Relaxed structures: Fm-3m CaO(100) on P-421m BaSe3(001)

5 cells of CaO(100) on 1 of BaSe3(001), with [031] along [100]; the film is strained by −3.6% and −3.6% in the plane and +2.0% along its normal. The learned potential PET-MAD placed the film on the substrate, for up to three pairs of terminations. DFT then relaxed up to 6 Å on each side of the interface, with the rest of the substrate held and the rest of the film rigid, and the same atoms of each slab alone.

The interface (12 Ba, 40 Ca, 40 O and 36 Se atoms), relaxed in r2SCAN+rVV10:
128
Lattice="7.3075 0 0 0 7.3075 0 0 0 60.48" pbc="T T F"
Se 5.935 2.296 7.762
Se 1.35 5.029 7.772
Se 7.296 3.659 9.151
Ba 7.306 0.019 9.686
Ba 3.65 3.667 9.683
Se 3.659 0.01 10.536
Se 2.22 1.436 11.772
Se 5.088 5.875 11.764
Se 5.886 2.237 11.938
Se 1.414 5.074 11.935
Se 0 3.654 13.24
Ba 0 0 13.964
Ba 3.654 3.654 13.964
Se 3.654 0 14.688
Se 2.256 1.397 16.02
Se 5.051 5.91 16.02
Se 5.91 2.256 16.136
Se 1.397 5.051 16.136
Se 0 3.654 17.468
Ba 0 0 18.193
Ba 3.654 3.654 18.193
Se 3.654 0 18.917
Se 2.256 1.397 20.249
Se 5.051 5.91 20.249
Se 5.91 2.256 20.365
Se 1.397 5.051 20.365
Se 0 3.654 21.697
Ba 0 0 22.421
Ba 3.654 3.654 22.421
Se 3.654 0 23.145
Se 2.256 1.397 24.477
Se 5.051 5.91 24.477
Se 5.91 2.256 24.594
Se 1.397 5.051 24.594
Se 0 3.654 25.925
Ba 0 0 26.65
Ba 3.654 3.654 26.65
Se 3.66 7.301 27.354
Se 2.242 1.389 28.673
Se 5.079 5.902 28.668
Se 5.921 2.192 28.897
Se 1.394 5.103 28.902
Se 0.004 3.645 30.16
Ba 3.66 3.647 30.843
Ba 0.012 -0.001 31.091
Se 3.676 7.291 31.416
Se 2.466 1.48 32.869
Se 4.892 5.795 32.865
Ca 4.408 2.146 35.629
Ca 2.981 5.109 35.63
Ca 1.508 0.692 35.675
O 6.614 1.438 35.669
O 2.223 2.912 35.689
Ca 0.041 3.628 35.666
O 5.166 4.344 35.687
O 0.775 5.817 35.67
Ca 5.881 6.563 35.674
O 3.695 7.282 35.81
O 1.493 0.708 38.084
Ca 6.612 1.437 38.082
O 4.426 2.173 38.074
Ca 2.237 2.897 38.082
O 0.041 3.627 38.063
Ca 5.153 4.358 38.081
O 2.964 5.082 38.074
Ca 0.778 5.818 38.082
O 5.897 6.547 38.084
Ca 3.695 7.281 38.103
Ca 1.503 0.705 40.518
O 6.618 1.435 40.518
Ca 4.426 2.166 40.518
O 2.234 2.897 40.518
Ca 0.041 3.628 40.518
O 5.157 4.358 40.518
Ca 2.964 5.089 40.518
O 0.772 5.82 40.518
Ca 5.887 6.551 40.518
O 3.695 7.281 40.518
O 1.503 0.705 42.963
Ca 6.618 1.435 42.963
O 4.426 2.166 42.963
Ca 2.234 2.897 42.963
O 0.041 3.628 42.963
Ca 5.157 4.358 42.963
O 2.964 5.089 42.963
Ca 0.772 5.82 42.963
O 5.887 6.551 42.963
Ca 3.695 7.281 42.963
Ca 1.503 0.705 45.408
O 6.618 1.435 45.408
Ca 4.426 2.166 45.408
O 2.234 2.897 45.408
Ca 0.041 3.628 45.408
O 5.157 4.358 45.408
Ca 2.964 5.089 45.408
O 0.772 5.82 45.408
Ca 5.887 6.551 45.408
O 3.695 7.281 45.408
O 1.503 0.705 47.853
Ca 6.618 1.435 47.853
O 4.426 2.166 47.853
Ca 2.234 2.897 47.853
O 0.041 3.628 47.853
Ca 5.157 4.358 47.853
O 2.964 5.089 47.853
Ca 0.772 5.82 47.853
O 5.887 6.551 47.853
Ca 3.695 7.281 47.853
Ca 1.506 0.705 50.288
O 6.619 1.436 50.272
Ca 4.429 2.167 50.288
O 2.234 2.897 50.272
Ca 0.045 3.628 50.288
O 5.157 4.359 50.272
Ca 2.968 5.09 50.288
O 0.773 5.82 50.272
Ca 5.891 6.551 50.288
O 3.696 7.282 50.272
O 1.503 0.702 52.667
Ca 6.62 1.433 52.713
O 4.426 2.164 52.667
Ca 2.235 2.894 52.713
O 0.042 3.625 52.667
Ca 5.158 4.356 52.713
O 2.965 5.087 52.667
Ca 0.774 5.817 52.713
O 5.888 6.548 52.667
Ca 3.697 7.279 52.713

The strained slab of Fm-3m CaO(100) alone (40 Ca and 40 O atoms), relaxed in r2SCAN+rVV10:
80
Lattice="7.3075 0 0 0 7.3075 0 0 0 30.24" pbc="T T F"
Ca 1.508 0.701 6.606
O 6.624 1.432 6.635
Ca 4.432 2.163 6.607
O 2.239 2.893 6.634
Ca 0.047 3.624 6.607
O 5.162 4.355 6.635
Ca 2.97 5.086 6.606
O 0.778 5.816 6.635
Ca 5.893 6.547 6.608
O 3.701 7.278 6.635
O 1.508 0.701 9.009
Ca 6.623 1.432 9.02
O 4.431 2.163 9.009
Ca 2.239 2.893 9.02
O 0.047 3.624 9.009
Ca 5.162 4.355 9.021
O 2.97 5.086 9.009
Ca 0.778 5.817 9.021
O 5.893 6.547 9.009
Ca 3.7 7.278 9.02
Ca 1.508 0.702 11.45
O 6.623 1.433 11.45
Ca 4.431 2.163 11.45
O 2.239 2.894 11.45
Ca 0.046 3.625 11.45
O 5.162 4.356 11.45
Ca 2.969 5.087 11.45
O 0.777 5.817 11.45
Ca 5.892 6.548 11.45
O 3.7 7.279 11.45
O 1.508 0.702 13.895
Ca 6.623 1.433 13.895
O 4.431 2.163 13.895
Ca 2.239 2.894 13.895
O 0.046 3.625 13.895
Ca 5.162 4.356 13.895
O 2.969 5.087 13.895
Ca 0.777 5.817 13.895
O 5.892 6.548 13.895
Ca 3.7 7.279 13.895
Ca 1.508 0.702 16.34
O 6.623 1.433 16.34
Ca 4.431 2.163 16.34
O 2.239 2.894 16.34
Ca 0.046 3.625 16.34
O 5.162 4.356 16.34
Ca 2.969 5.087 16.34
O 0.777 5.817 16.34
Ca 5.892 6.548 16.34
O 3.7 7.279 16.34
O 1.508 0.702 18.785
Ca 6.623 1.433 18.785
O 4.431 2.163 18.785
Ca 2.239 2.894 18.785
O 0.046 3.625 18.785
Ca 5.162 4.356 18.785
O 2.969 5.087 18.785
Ca 0.777 5.817 18.785
O 5.892 6.548 18.785
Ca 3.7 7.279 18.785
Ca 1.512 0.703 21.22
O 6.624 1.433 21.204
Ca 4.434 2.164 21.22
O 2.239 2.895 21.204
Ca 0.05 3.626 21.22
O 5.162 4.356 21.204
Ca 2.973 5.087 21.22
O 0.778 5.818 21.204
Ca 5.896 6.549 21.22
O 3.701 7.279 21.204
O 1.508 0.7 23.6
Ca 6.625 1.43 23.645
O 4.431 2.161 23.6
Ca 2.24 2.892 23.645
O 0.047 3.623 23.6
Ca 5.163 4.353 23.645
O 2.97 5.084 23.6
Ca 0.779 5.815 23.645
O 5.893 6.546 23.6
Ca 3.702 7.276 23.645
